Relaxed structures: amorphous Al57Y33Zr10 oxynitride with 40% N

A learned potential made each cell by melting and quenching, and DFT then relaxed it at 0 K.

A cell of the glass, with its volume free (Al26N23O35Y15Zr4), relaxed in r2SCAN+rVV10:
103
Lattice="10.9582 0 0 0 10.9582 0 0 0 10.9582" pbc="T T T"
Zr 1.572 4.641 0.129
N 10.567 4.386 0.225
Y 9.058 7.611 0.318
N 4.872 2.431 0.362
O 9.239 9.889 0.379
Al 7.289 5.083 0.511
Y 4.162 6.382 0.706
O 0.238 7.918 0.702
O 1.915 10.86 0.821
Al 6.59 2.195 0.9
O 3.743 8.562 0.896
O 7.744 3.541 1.178
N 6.652 9.97 1.624
Al 0.335 0.521 1.656
O 7.463 6.38 1.692
Y 9.892 3.104 1.869
O 4.054 0.456 1.974
N 2.48 4.976 2.015
Al 8.48 10.115 2.065
O 9.454 0.683 2.349
Y 3.179 2.617 2.411
Al 10.881 8.419 2.389
N 9.074 8.407 2.626
Y 2.773 9.705 2.576
O 0.588 9.998 2.644
Al 5.615 0.076 2.707
O 6.436 1.693 2.66
O 0.848 1.992 2.657
O 4.654 6.572 2.92
Y 6.249 8.079 2.871
Al 1.079 5.57 3.158
O 1.071 7.38 3.171
N 10.421 4.776 3.406
Al 3.615 5.35 3.624
Y 8.359 5.747 3.803
Al 9.279 0.784 4.145
Al 7.032 2.584 4.101
O 4.045 3.72 4.083
N 5.065 9.967 4.178
O 2.738 1.343 4.309
O 6.804 4.306 4.4
N 8.032 10.422 4.383
Al 1.032 1.739 4.497
Al 8.846 8.736 4.474
N 8.842 2.518 4.558
O 2.234 5.875 4.597
N 7.355 7.558 4.725
O 2.162 9.215 4.923
N 10.82 0.454 5.02
Al 1.38 7.492 4.985
Al 10.129 3.892 5.069
O 6.099 1.612 5.324
N 10.459 8.33 5.307
Al 6.471 10.772 5.278
Al 3.83 9.627 5.584
Al 0.503 9.852 5.609
N 0.659 3.046 5.778
Y 3.921 2.24 5.873
N 9.182 5.149 6.127
O 4.256 8.059 6.341
Zr 6.291 7.732 6.393
Y 7.309 4.165 6.56
O 1.413 7.216 6.714
N 3.66 0.001 6.87
O 6.268 10.004 6.895
Y 10.185 1.261 7.073
Y 10.233 6.963 7.159
O 0.678 10.405 7.318
Al 1.292 3.746 7.361
N 5.977 5.865 7.42
O 3.064 3.565 7.528
O 7.925 7.868 7.63
Y 3.065 6.904 7.977
Al 2.314 10.413 7.982
Al 5.138 10.957 7.975
O 8.332 2.834 8.14
O 5.75 1.693 8.175
O 0.532 5.158 8.202
N 8.74 0.064 8.547
O 0.354 2.592 8.476
Al 8.488 9.197 8.664
Al 7.42 1.46 8.792
N 2.447 8.86 9.024
O 9.978 8.307 9.131
Y 9.765 4.245 9.18
Zr 6.522 6.641 9.205
O 2.154 0.638 9.28
Y 4.355 3.72 9.501
O 4.772 7.54 9.575
N 4.935 10.466 9.814
Al 1.039 1.859 9.931
O 2.979 5.559 9.907
O 7.301 8.729 9.99
O 8.299 5.793 10.07
Al 3.908 8.952 10.102
Y 0.636 9.47 10.181
Al 9.132 0.448 10.421
N 5.748 5.211 10.546
N 7.399 1.056 10.634
N 2.358 2.8 10.796
Al 6.565 10.251 10.767
Zr 3.625 0.876 10.893
N 10.673 1.193 10.953

A cell of the glass, with its volume free (Al25N23O34Y14Zr5), relaxed in r2SCAN+rVV10:
101
Lattice="10.9496 0 0 0 10.9496 0 0 0 10.9496" pbc="T T T"
Y 9.303 4.339 0.064
Al 5.802 9.233 0.142
O 0.554 4.799 0.323
O 10.1 9.507 0.276
N 9.385 6.618 0.444
O 3.672 6.651 0.474
O 7.408 8.699 0.489
N 10.619 2.176 0.662
Y 0.784 6.867 0.687
Y 5.044 4.88 1.026
Al 9.002 8.292 0.983
Al 1.336 1.55 1.205
N 7.442 1.974 1.23
O 4.824 2.345 1.313
N 2.006 8.782 1.399
Y 9.233 0.49 1.501
O 4.975 8.873 1.674
Al 3.511 7.87 1.798
O 0.749 0.194 2.226
Al 5.927 1.138 2.185
N 8.951 4.456 2.305
O 2.173 2.517 2.411
Al 9.418 6.237 2.416
O 6.357 6.412 2.365
Y 0.326 3.925 2.637
N 7.009 10.631 2.643
Al 7.897 3.049 2.656
O 3.786 4.637 2.727
N 0.261 6.149 2.898
N 8.8 8.059 2.851
Zr 6.68 8.531 2.903
Al 1.514 9.694 2.873
Al 4.406 2.984 3.194
O 4.587 1.14 3.446
N 6.262 3.543 3.378
O 3.166 7.266 3.417
O 8.676 1.749 3.714
Al 6.647 5.329 3.733
Al 3.72 5.752 4.052
O 0.355 9.042 4.121
Al 7.705 0.265 4.234
O 2.546 10.234 4.337
Y 2.208 1.615 4.429
Al 9.544 8.734 4.437
O 0.384 2.779 4.515
O 5.312 5.956 4.757
O 6.263 8.925 4.813
O 3.739 3.211 4.868
Y 0.972 6.804 4.921
O 7.793 5.14 5.077
N 8.884 10.265 5.248
Y 4.838 10.671 5.294
O 6.582 0.987 5.367
Y 9.983 1.547 5.592
Y 6.819 3.11 5.636
O 2.886 5.708 5.607
Al 1.248 9.785 5.554
N 9.455 7.517 5.827
O 0.927 0.478 6.12
Al 8.283 6.19 6.39
O 3.708 1.225 6.5
Al 3.847 3.036 6.64
O 8.721 2.885 6.695
N 1.241 8.403 6.657
Zr 7.604 9.083 6.692
Zr 5.063 6.147 6.758
O 0.629 5.77 6.989
N 5.366 4.094 7.129
N 6.789 7.121 7.096
Al 2.252 5.23 7.226
O 5.875 10.037 7.338
N 2.404 3.44 7.69
Zr 10.467 7.369 7.735
Y 2.14 0.918 8.012
Al 8.966 3.852 8.142
N 9.016 5.708 8.068
Al 2.321 8.209 8.114
N 3.35 6.576 8.151
N 8.853 8.77 8.435
N 3.056 9.846 8.646
Al 4.898 9.803 8.803
Al 5.894 3.918 8.898
O 10.379 3.074 8.975
O 0.112 0.125 9.119
N 7.626 3.467 9.414
Y 7.497 7.105 9.424
O 0.988 7.935 9.396
O 5.117 2.397 9.457
Al 9.561 10.025 9.53
N 5.388 8.23 9.642
Al 4.321 6.769 9.743
Y 1.566 3.643 9.821
O 5.65 5.495 9.76
Al 10.215 1.571 9.89
N 8.682 0.568 10.055
Zr 6.976 1.605 10.257
O 5.578 10.811 10.292
N 2.303 1.367 10.528
Y 1.625 9.944 10.503
O 3.461 3.993 10.726
Al 3.901 2.277 10.761

A cell of the glass, with its volume free (Al26N23O35Y15Zr4), relaxed in r2SCAN+rVV10:
103
Lattice="10.9349 0 0 0 10.9349 0 0 0 10.9349" pbc="T T T"
O 3.577 9.607 0.014
O 8.242 3.625 0.143
Al 10.011 10.275 0.133
Al 4.819 10.809 0.347
Y 5.072 2.933 0.42
Al 3.684 7.748 0.37
O 9.075 0.824 0.596
Y 1.571 3.143 0.632
N 8.48 9.313 0.662
N 0.856 10.091 0.708
O 5.352 7.466 0.911
Al 9.045 7.613 0.977
O 6.047 10.088 1.332
O 4.139 1.039 1.517
O 3.505 3.862 1.46
Al 1.159 6.047 1.471
Al 7.761 10.884 1.516
O 6.826 1.689 1.564
O 6.281 4.419 1.653
N 10.648 7.237 1.73
N 2.468 7.407 1.668
Al 0.984 8.558 1.804
Al 7.669 3.298 1.86
Al 6.51 8.409 1.935
N 7.733 6.941 2.059
Zr 2.245 0.126 2.221
N 0.87 4.551 2.482
O 1.601 1.904 2.681
O 8.904 3.883 3.049
Zr 5.602 0.809 3.273
Y 6.182 5.929 3.338
N 1.387 9.547 3.357
N 7.446 10.628 3.391
Y 2.947 3.934 3.473
Y 9.494 6.216 3.514
O 5.685 8.166 3.589
O 3.837 10.556 3.592
O 9.846 1.018 3.817
Y 10.865 2.945 3.819
Y 3.347 8.373 3.925
N 6.946 2.43 4.188
O 4.253 2.103 4.428
Al 8.2 1.029 4.49
Y 10.546 10.031 4.546
O 4.846 4.646 4.601
O 9.201 8.277 4.568
O 2.801 6.259 4.679
Al 8.119 3.764 4.759
N 7.615 5.506 4.953
Y 7.128 9.228 5.15
Al 5.528 3.074 5.212
O 1.411 4.072 5.204
O 5.658 0.063 5.5
Al 1.357 5.843 5.689
Zr 3.539 0.268 5.757
N 10.482 5.993 5.813
N 9.423 2.987 5.861
Al 4.053 5.685 5.852
O 2.046 1.578 6.101
N 3.267 9.178 6.083
N 8.241 0.242 6.192
Al 9.83 7.693 6.176
O 5.148 6.88 6.501
N 0.078 9.04 6.533
Al 2.045 3.251 6.641
Al 10.197 4.375 6.806
N 6.16 3.014 6.955
N 3.525 4.376 6.98
Al 1.804 8.533 7.017
Al 9.276 1.5 7.074
Y 7.113 6.101 7.14
O 1.992 6.734 7.134
O 8.318 7.896 7.076
Zr 6.468 0.731 7.421
O 4.293 0.938 7.564
O 10.813 0.931 7.766
N 0.741 3.793 7.898
O 8.81 4.689 8.015
Al 4.862 3.77 8.091
Y 4.544 8.355 8.134
Al 0.171 10.099 8.057
Al 7.498 3.43 8.199
O 6.272 9.823 8.188
N 8.149 1.8 8.641
N 1.817 9.396 8.609
Al 0.675 2.102 8.894
Y 2.474 5.342 8.903
O 6.301 4.508 9.038
O 6.385 7.276 9.016
Al 3.665 1.545 9.123
Y 7.993 8.76 9.162
O 9.914 9.904 9.333
N 3.773 3.362 9.506
O 3.646 7.021 9.698
N 2.042 1.153 9.832
O 5.162 0.974 9.995
Y 10.047 4.851 9.977
Al 1.987 10.255 10.146
Al 8.966 2.112 10.34
N 10.649 2.751 10.292
O 8.777 6.746 10.332
O 1.147 5.307 10.714
Y 6.71 5.981 10.813

A cell of the glass, with its volume free (Al24N23O34Y15Zr5), relaxed in r2SCAN+rVV10:
101
Lattice="10.9706 0 0 0 10.9706 0 0 0 10.9706" pbc="T T T"
N 5.453 10.045 0.112
Al 2.509 4.077 0.183
Al 4.385 8.46 0.254
Al 1.081 8.703 0.318
N 5.719 7.133 0.41
N 8.465 9.3 0.831
O 0.903 10.422 0.872
Y 10.713 5.639 0.985
Y 2.347 0.981 1.239
O 8.706 1.02 1.19
O 3.098 5.507 1.204
O 0.138 7.637 1.213
O 6.818 3.012 1.316
Y 7.906 7.207 1.51
N 2.076 3.215 1.932
O 4.113 8.732 2.046
Al 5.218 10.12 2.024
Y 8.954 3.031 2.138
Y 4.641 6.583 2.408
O 4.262 0.617 2.489
Al 2.266 4.917 2.617
Zr 8.533 10.396 2.596
N 8.894 5.348 2.727
O 0.661 5.409 2.93
Y 5.821 2.29 2.994
N 6.621 10.194 3.198
N 6.576 7.046 3.377
N 1.732 0.916 3.488
Al 1.259 2.689 3.531
O 5.399 4.389 3.486
O 9.752 0.613 3.775
O 10.55 3.265 3.874
O 7.649 2.728 3.994
O 3.074 5.623 4.003
Al 3.448 0.786 4.141
Al 10.262 5.134 4.065
Zr 7.198 5.223 4.088
Al 6.937 8.621 4.22
O 8.771 8.663 4.18
Al 0.361 0.14 4.406
O 4.656 1.919 4.919
O 2.084 3.288 5
N 0.477 9.446 5.128
Al 2.014 6.347 5.291
O 3.066 7.806 5.282
Al 10.15 8.14 5.338
Y 4.133 4.123 5.421
N 0.091 6.326 5.382
O 3.413 10.537 5.371
Y 9.212 2.203 5.45
O 8.841 4.662 5.502
Al 2.195 9.241 5.67
O 6.142 8.632 5.817
O 0.321 1.218 5.928
N 6.129 5.698 5.94
Zr 4.823 7.13 6.434
Al 1.474 2.489 6.466
O 8.588 0.161 6.612
O 3.051 5.732 6.687
Y 5.748 1.709 7.011
Al 10.681 5.411 7.013
N 9.481 8.411 7.127
Al 3.367 10.968 7.133
O 0.412 3.743 7.182
Zr 7.498 4.616 7.24
N 2.889 1.776 7.405
O 5.264 3.746 7.351
Y 7.441 9.394 7.39
Y 10.885 10.324 7.374
N 7.814 2.584 7.481
N 2.194 9.634 7.472
O 5.042 10.701 7.795
O 0.629 6.554 8.121
Al 8.571 1.038 8.156
N 9.245 5.367 8.201
O 4.834 7.065 8.436
N 10.225 1.087 8.899
Zr 9.963 7.517 8.892
Y 2.59 6.293 9.032
Al 5.185 3.886 9.131
Al 3.216 1.857 9.197
N 7.439 0.041 9.314
Y 10.941 3.183 9.343
O 7.279 8.157 9.251
Al 2.184 9.583 9.253
N 6.722 4.939 9.376
N 5.119 2.036 9.508
N 0.238 9.14 9.536
Al 5.194 0.153 9.596
O 3.193 0.103 9.745
Al 6.148 6.747 9.658
O 3.662 4.442 9.754
Al 8.525 5.019 9.874
O 2.026 2.437 10.362
O 1.139 4.947 10.359
N 2.727 8.273 10.42
Y 7.424 2.227 10.484
Al 7.176 9.53 10.504
O 9.018 6.513 10.659
Y 9.992 10.766 10.713
N 9.297 3.654 10.828

A cell of the glass, with its volume free (Al26N23O35Y15Zr4), relaxed in r2SCAN+rVV10:
103
Lattice="10.9632 0 0 0 10.9632 0 0 0 10.9632" pbc="T T T"
Al 0.641 8.015 0.005
O 1.552 6.488 0.11
N 9.97 10.592 0.426
N 1.798 9.374 0.553
Y 5.54 0.789 0.917
Zr 5.086 5.601 0.912
N 9.99 7.692 0.897
Al 8.622 0.725 0.999
Al 8.867 9.216 1.027
Al 0.722 10.82 0.98
Y 5.981 8.732 1.185
Y 2.346 2.383 1.483
Y 7.636 3.496 1.637
O 3.661 4.309 1.593
O 0.944 3.999 1.731
N 4.17 7.271 1.769
Al 3.07 8.91 1.759
N 7.556 10.367 1.88
O 9.206 4.968 2.073
Y 2.064 5.867 2.068
N 4.307 10.235 2.214
O 9.068 1.805 2.374
Al 9.603 6.705 2.385
O 6.051 2.188 2.625
O 6.116 4.935 2.559
O 7.921 7.44 2.557
N 1.031 0.557 2.685
Al 10.664 4.373 2.87
N 2.288 8.311 3.348
Al 10.525 1.465 3.355
Zr 4.832 3.631 3.542
N 0.083 6.178 3.568
O 2.97 2.692 3.673
Al 3.92 7.366 3.656
Al 1.655 10.15 3.792
Y 7.502 0.493 3.885
O 3.742 5.632 4.123
Al 4.445 10.156 4.052
N 10.783 3.119 4.21
Zr 7.116 7.702 4.432
N 5.148 8.4 4.5
O 9.768 0.454 4.591
O 0.334 9.319 4.595
Al 1.602 2.96 4.73
Al 1.014 7.639 4.678
O 5.545 0.268 4.835
N 8.025 9.362 5.049
O 2.872 10.573 5.068
Al 9.79 9.72 5.292
N 5.625 3.337 5.366
Y 10.548 5.192 5.741
Al 3.174 5.606 5.848
N 7.571 6.239 5.846
O 2.433 7.239 5.838
N 1.85 4.35 5.945
O 10.683 7.433 6.04
O 1.351 1.721 6.079
O 7.705 0.964 6.212
Y 9.856 1.611 6.504
Y 5.569 1.461 6.602
Zr 6.274 4.737 6.618
Al 2.536 0.489 6.804
Y 4.297 8.478 6.751
Al 7.688 10.149 6.795
O 9.573 10.173 7.008
O 9.676 3.693 7.069
Al 1.938 3.083 7.242
N 4.53 5.682 7.154
O 3.483 2.177 7.447
Al 7.591 7.22 7.416
O 3.916 10.537 7.481
N 6.562 8.742 7.562
Al 10.716 7.446 7.798
O 0.217 5.75 7.982
O 1.42 0.314 8.272
N 6.619 2.992 8.34
O 9.048 7.505 8.346
O 7.347 0.021 8.534
O 6.881 5.883 8.542
Al 10.476 4.23 8.583
N 1.085 3.273 8.825
N 3.743 7.84 8.827
O 9.739 1.388 8.854
Al 5.077 6.541 8.999
Y 2.195 6.272 9.057
N 0.631 8.367 9.109
Al 7.849 1.61 9.178
Y 9.709 9.849 9.224
Al 0.616 1.566 9.312
Y 4.353 3.152 9.279
Al 6.546 9.53 9.291
Al 7.424 4.276 9.365
Y 2.862 9.771 9.478
O 9.126 4.609 9.636
O 4.161 5.213 9.903
Y 8.313 6.744 10.445
N 7.866 8.916 10.43
O 5.214 10.029 10.368
O 5.937 7.079 10.588
O 1.201 1.229 10.911
N 7.546 1.807 10.948
O 4.015 1.981 10.945
O 6.805 4.673 10.945

A cell of the glass, with its volume free (Al25N23O34Y14Zr5), relaxed in r2SCAN+rVV10:
101
Lattice="10.9546 0 0 0 10.9546 0 0 0 10.9546" pbc="T T T"
Al 3.973 7.211 0.024
N 5.751 7.777 0.222
Al 9.2 7.721 0.633
Al 4.085 1.182 0.659
O 2.285 7.569 0.658
O 5.188 10.7 0.753
Y 3.315 4.231 0.861
Al 6.348 6.145 1.04
N 10.302 6.282 0.999
N 2.327 1.355 1.106
Y 7.269 2.943 1.215
Y 0.537 0.061 1.426
O 4.801 2.651 1.445
Al 5.568 9.128 1.417
N 9.837 9.271 1.495
O 4.415 6.063 1.649
Al 8.279 10.305 1.622
O 7.853 7.075 1.697
Y 0.722 7.674 2.195
O 6.855 4.868 2.274
O 7.995 0.952 2.473
Zr 9.174 5.538 2.517
O 9.128 3.574 2.556
O 4.312 8.629 2.599
O 6.876 9.597 2.55
O 2.107 4.192 2.679
O 1.657 9.642 2.979
Al 4.129 6.94 3.199
O 0.299 1.146 3.297
Y 2.496 2.052 3.264
O 4.182 0.41 3.429
Al 3.368 9.79 3.541
N 10.834 6.17 3.722
Al 1.424 5.229 3.938
Y 6.258 0.563 4.028
Y 9.432 2.066 3.987
O 5.557 6.738 4.184
Y 7.176 8.161 4.162
Y 6.545 4.813 4.349
N 2.695 6.592 4.3
O 8.247 6.155 4.451
O 6.81 2.617 4.919
O 9.333 8.516 4.943
Y 0.726 10.46 4.881
Al 9.811 6.795 5.105
N 3.261 9.42 5.299
N 2.143 1.156 5.363
O 1.852 4.242 5.377
O 9.587 0.231 5.489
O 4.693 4.192 5.458
N 6.943 10.039 5.626
Al 3.317 5.282 5.652
Al 2.485 7.868 5.876
N 10.073 2.962 5.993
Al 3.49 0.121 6.122
Al 8.7 9.749 6.058
Al 5.597 2.87 6.287
Zr 1.294 2.547 6.618
O 0.938 8.778 6.644
N 4.992 1.161 6.666
N 10.142 6.242 6.745
Al 9.64 1.394 6.899
N 3.029 6.452 7.031
Al 9.941 4.466 7.087
Al 6.508 0.087 7.216
N 0.254 0.807 7.729
O 8.929 9.211 7.721
O 2.876 10.568 7.738
N 8.083 1.134 7.867
Al 1.181 10.152 7.905
N 2.75 3.003 8.012
N 5.737 3.451 8.119
O 0.317 3.961 8.188
O 5.811 6.613 8.233
Zr 10.437 7.652 8.158
Al 4.327 2.119 8.339
O 8.683 4.468 8.31
Al 4.083 7.053 8.371
Zr 2.113 5.005 8.643
N 5.884 10.121 8.706
Zr 7.666 2.875 8.977
Al 4.03 10.175 9.026
Al 5.547 5.042 9.141
N 0.824 6.547 9.244
Y 6.967 8.197 9.207
N 3.496 8.423 9.441
N 0.562 9.375 9.427
Y 9.599 10.684 9.473
N 3.995 1.003 9.759
N 3.847 5.647 9.775
O 8.979 7.589 9.831
Y 1.574 1.848 9.852
Al 1.703 8.04 9.952
Y 10.325 4.798 10.202
Al 6.23 0.131 10.254
O 6.686 1.782 10.422
O 1.543 3.987 10.505
O 6.466 4.937 10.641
O 10.647 1.087 10.713
O 8.78 3.347 10.682
O 7.736 10.242 10.849
